Relaxed structures from a DFT study of cyclo[CH2CH2CH2CH2CH] adsorbed on Si-terminated ZrSi2(021) (axes c < a < b)

They can include metastable forms and reference structures, such as a clean host or a free molecule. Learned potentials proposed many of the starting structures, and made any amorphous part.

A slab (C5H9Si36Zr18), relaxed in rev-vdW-DF2 with the first 30 atoms held:
68
Lattice="9.9472 0 0 -3.7619 9.2084 0 0 0 27.5" pbc="T T F"
Si 2.498 0.55 6
Si 4.559 3.619 6
Si 6.621 6.689 6
Si 7.399 1.712 6.352
Si -0.487 4.781 6.352
Si 1.575 7.851 6.352
Zr 9.669 0.187 7.045
Zr 1.783 3.256 7.045
Zr 3.845 6.326 7.045
Zr 4.782 1.242 7.301
Zr 6.844 4.311 7.301
Zr -1.041 7.381 7.301
Si -0.833 2.787 7.993
Si 1.229 5.856 7.993
Si 3.291 8.926 7.993
Si 2.007 0.879 8.345
Si 4.068 3.949 8.345
Si 6.13 7.018 8.345
Si 5.917 2.707 9.291
Si -1.969 5.777 9.291
Si 0.093 8.846 9.291
Si 8.756 0.8 9.642
Si 0.871 3.869 9.642
Si 2.932 6.939 9.642
Zr 3.141 2.345 10.335
Zr 5.202 5.414 10.335
Zr -2.683 8.484 10.335
Zr 6.14 0.33 10.591
Zr 8.202 3.4 10.591
Zr 0.316 6.469 10.591
Si 0.509 1.881 11.268
Si 2.567 4.957 11.268
Si 4.637 8.026 11.269
Si 5.422 3.039 11.649
Si -2.478 6.124 11.662
Si -0.421 9.186 11.662
Si 7.238 1.82 12.592
Si -0.645 4.891 12.586
Si 1.414 7.955 12.586
Si 2.258 2.917 13.02
Si 4.339 6.015 13.021
Si -3.558 9.071 12.964
Zr 4.575 1.368 13.638
Zr 6.649 4.455 13.638
Zr -1.251 7.521 13.641
Zr 1.674 5.557 13.833
Zr -0.385 2.478 13.854
Zr 3.746 8.627 13.854
Si 1.808 0.948 14.505
Si 3.943 4.032 14.456
Si 5.991 7.176 14.506
Si 7.035 1.956 14.931
Si -0.849 5.011 14.926
Si 1.225 8.098 14.926
H 2.144 5.236 15.978
C 3.078 4.611 16.118
H 2.214 2.59 16.515
H 4.616 6.181 16.514
C 2.699 3.429 17.036
C 4.026 5.412 17.036
H 4.528 2.246 17.119
H 5.818 4.174 17.121
C 4.031 3.039 17.704
C 4.894 4.33 17.705
H 1.98 3.798 17.79
H 3.41 5.937 17.789
H 3.872 2.635 18.713
H 5.205 4.631 18.715

A slab (C5H9Si36Zr18), relaxed in rev-vdW-DF2 with the first 30 atoms held:
68
Lattice="9.9472 0 0 -3.7619 9.2084 0 0 0 27.5" pbc="T T F"
Si 2.498 0.55 6
Si 4.559 3.619 6
Si 6.621 6.689 6
Si 7.399 1.712 6.352
Si -0.487 4.781 6.352
Si 1.575 7.851 6.352
Zr 9.669 0.187 7.045
Zr 1.783 3.256 7.045
Zr 3.845 6.326 7.045
Zr 4.782 1.242 7.301
Zr 6.844 4.311 7.301
Zr -1.041 7.381 7.301
Si -0.833 2.787 7.993
Si 1.229 5.856 7.993
Si 3.291 8.926 7.993
Si 2.007 0.879 8.345
Si 4.068 3.949 8.345
Si 6.13 7.018 8.345
Si 5.917 2.707 9.291
Si -1.969 5.777 9.291
Si 0.093 8.846 9.291
Si 8.756 0.8 9.642
Si 0.871 3.869 9.642
Si 2.932 6.939 9.642
Zr 3.141 2.345 10.335
Zr 5.202 5.414 10.335
Zr -2.683 8.484 10.335
Zr 6.14 0.33 10.591
Zr 8.202 3.4 10.591
Zr 0.316 6.469 10.591
Si 0.508 1.879 11.269
Si 2.567 4.957 11.265
Si 4.638 8.027 11.269
Si 5.423 3.039 11.648
Si -2.478 6.125 11.662
Si -0.422 9.186 11.662
Si 7.237 1.821 12.596
Si -0.645 4.891 12.586
Si 1.413 7.956 12.586
Si 2.257 2.915 13.016
Si 4.34 6.017 13.017
Si -3.557 9.07 12.971
Zr 4.575 1.365 13.637
Zr 6.652 4.457 13.636
Zr -1.252 7.522 13.644
Zr 1.675 5.557 13.825
Zr -0.384 2.478 13.855
Zr 3.746 8.626 13.855
Si 3.951 4.027 14.438
Si 1.809 0.953 14.513
Si 5.986 7.173 14.515
Si 7.033 1.957 14.937
Si -0.844 5.014 14.927
Si 1.225 8.094 14.927
H 2.187 5.223 15.972
C 3.122 4.583 16.099
H 1.807 2.879 16.63
H 4.212 6.432 16.652
C 2.664 3.442 17.028
C 4.018 5.42 17.036
H 3.496 2.726 17.148
H 4.996 4.918 17.133
C 2.355 4.155 18.359
H 1.293 4.446 18.383
C 3.263 5.416 18.383
H 2.653 6.328 18.474
H 2.526 3.495 19.221
H 3.962 5.412 19.231

A slab (C5H9Si36Zr18), relaxed in rev-vdW-DF2 with the first 30 atoms held:
68
Lattice="9.9472 0 0 -3.7619 9.2084 0 0 0 27.5" pbc="T T F"
Si 2.498 0.55 6
Si 4.559 3.619 6
Si 6.621 6.689 6
Si 7.399 1.712 6.352
Si -0.487 4.781 6.352
Si 1.575 7.851 6.352
Zr 9.669 0.187 7.045
Zr 1.783 3.256 7.045
Zr 3.845 6.326 7.045
Zr 4.782 1.242 7.301
Zr 6.844 4.311 7.301
Zr -1.041 7.381 7.301
Si -0.833 2.787 7.993
Si 1.229 5.856 7.993
Si 3.291 8.926 7.993
Si 2.007 0.879 8.345
Si 4.068 3.949 8.345
Si 6.13 7.018 8.345
Si 5.917 2.707 9.291
Si -1.969 5.777 9.291
Si 0.093 8.846 9.291
Si 8.756 0.8 9.642
Si 0.871 3.869 9.642
Si 2.932 6.939 9.642
Zr 3.141 2.345 10.335
Zr 5.202 5.414 10.335
Zr -2.683 8.484 10.335
Zr 6.14 0.33 10.591
Zr 8.202 3.4 10.591
Zr 0.316 6.469 10.591
Si 0.508 1.879 11.269
Si 2.567 4.957 11.265
Si 4.638 8.027 11.269
Si 5.423 3.039 11.648
Si -2.478 6.125 11.662
Si -0.422 9.186 11.662
Si 7.237 1.821 12.596
Si -0.645 4.891 12.586
Si 1.413 7.956 12.586
Si 2.257 2.915 13.016
Si 4.341 6.017 13.017
Si -3.556 9.07 12.971
Zr 4.576 1.365 13.636
Zr 6.652 4.456 13.636
Zr -1.251 7.522 13.643
Zr 1.675 5.556 13.825
Zr -0.384 2.478 13.855
Zr 3.746 8.626 13.855
Si 3.952 4.027 14.438
Si 1.809 0.953 14.513
Si 5.987 7.173 14.514
Si 7.034 1.957 14.937
Si -0.843 5.013 14.927
Si 1.225 8.093 14.927
H 2.184 5.213 15.973
C 3.125 4.582 16.099
H 1.822 2.872 16.641
H 4.208 6.438 16.642
C 2.68 3.438 17.032
C 4.016 5.428 17.032
H 3.516 2.724 17.142
H 4.995 4.928 17.136
C 2.382 4.144 18.37
H 1.313 4.405 18.421
C 3.255 5.43 18.374
H 2.619 6.327 18.44
H 2.593 3.489 19.226
H 3.947 5.465 19.227

A slab (C5H9Si36Zr18), relaxed in rev-vdW-DF2 with the first 30 atoms held:
68
Lattice="9.9472 0 0 -3.7619 9.2084 0 0 0 27.5" pbc="T T F"
Si 2.498 0.55 6
Si 4.559 3.619 6
Si 6.621 6.689 6
Si 7.399 1.712 6.352
Si -0.487 4.781 6.352
Si 1.575 7.851 6.352
Zr 9.669 0.187 7.045
Zr 1.783 3.256 7.045
Zr 3.845 6.326 7.045
Zr 4.782 1.242 7.301
Zr 6.844 4.311 7.301
Zr -1.041 7.381 7.301
Si -0.833 2.787 7.993
Si 1.229 5.856 7.993
Si 3.291 8.926 7.993
Si 2.007 0.879 8.345
Si 4.068 3.949 8.345
Si 6.13 7.018 8.345
Si 5.917 2.707 9.291
Si -1.969 5.777 9.291
Si 0.093 8.846 9.291
Si 8.756 0.8 9.642
Si 0.871 3.869 9.642
Si 2.932 6.939 9.642
Zr 3.141 2.345 10.335
Zr 5.202 5.414 10.335
Zr -2.683 8.484 10.335
Zr 6.14 0.33 10.591
Zr 8.202 3.4 10.591
Zr 0.316 6.469 10.591
Si 0.505 1.888 11.264
Si 2.576 4.958 11.269
Si 4.632 8.018 11.269
Si -0.401 9.178 11.649
Si 5.407 3.056 11.662
Si -2.484 6.117 11.662
Si 7.239 1.822 12.586
Si -0.649 4.887 12.586
Si 1.413 7.96 12.596
Si 2.278 2.947 13.017
Si 4.329 6.001 12.971
Si -3.567 9.054 13.016
Zr 4.589 1.388 13.637
Zr 6.633 4.453 13.643
Zr -1.249 7.504 13.637
Zr -0.388 2.488 13.823
Zr 1.684 5.557 13.855
Zr 3.739 8.618 13.855
Si 1.889 0.959 14.441
Si 3.924 4.103 14.514
Si 5.932 7.093 14.514
Si 7.041 1.944 14.927
Si -0.837 5.024 14.927
Si 1.21 8.096 14.937
H 0.107 2.144 15.964
C 1.051 1.518 16.096
H 2.131 3.379 16.634
H 5.932 9.019 16.639
C 0.603 0.376 17.032
C 1.927 2.374 17.033
H -2.323 8.871 17.146
H 2.903 1.873 17.163
C 0.3 1.085 18.369
H 9.173 1.316 18.435
C 1.138 2.395 18.356
H 0.476 3.274 18.377
H 0.542 0.441 19.226
H 1.807 2.476 19.224

A slab (C5H9Si36Zr18), relaxed in rev-vdW-DF2 with the first 30 atoms held:
68
Lattice="9.9472 0 0 -3.7619 9.2084 0 0 0 27.5" pbc="T T F"
Si 2.498 0.55 6
Si 4.559 3.619 6
Si 6.621 6.689 6
Si 7.399 1.712 6.352
Si -0.487 4.781 6.352
Si 1.575 7.851 6.352
Zr 9.669 0.187 7.045
Zr 1.783 3.256 7.045
Zr 3.845 6.326 7.045
Zr 4.782 1.242 7.301
Zr 6.844 4.311 7.301
Zr -1.041 7.381 7.301
Si -0.833 2.787 7.993
Si 1.229 5.856 7.993
Si 3.291 8.926 7.993
Si 2.007 0.879 8.345
Si 4.068 3.949 8.345
Si 6.13 7.018 8.345
Si 5.917 2.707 9.291
Si -1.969 5.777 9.291
Si 0.093 8.846 9.291
Si 8.756 0.8 9.642
Si 0.871 3.869 9.642
Si 2.932 6.939 9.642
Zr 3.141 2.345 10.335
Zr 5.202 5.414 10.335
Zr -2.683 8.484 10.335
Zr 6.14 0.33 10.591
Zr 8.202 3.4 10.591
Zr 0.316 6.469 10.591
Si 0.514 1.888 11.269
Si 2.57 4.949 11.269
Si 4.629 8.027 11.264
Si -2.463 6.109 11.649
Si 5.401 3.047 11.662
Si -0.417 9.195 11.662
Si 7.236 1.818 12.586
Si -0.649 4.89 12.596
Si 1.415 7.961 12.586
Si 2.267 2.932 12.971
Si 4.318 5.985 13.016
Si -3.545 9.086 13.016
Zr 4.572 1.384 13.643
Zr 6.636 4.436 13.637
Zr -1.234 7.526 13.637
Zr 3.736 8.627 13.823
Zr -0.378 2.488 13.855
Zr 1.677 5.548 13.855
Si 6.011 7.097 14.441
Si 1.862 1.034 14.514
Si 3.871 4.024 14.514
Si 7.048 1.955 14.927
Si -0.852 5.027 14.937
Si 1.218 8.084 14.927
H 4.244 8.311 15.961
C 5.174 7.664 16.095
H 0.089 0.299 16.645
H 3.843 5.972 16.625
C 4.698 6.533 17.028
C 6.065 8.502 17.036
H 5.525 5.812 17.163
H -2.911 7.991 17.152
C 4.379 7.259 18.35
H 8.442 0.225 18.437
H 3.317 7.552 18.361
C 5.289 8.519 18.37
H 4.541 6.606 19.219
H 5.974 8.526 19.23
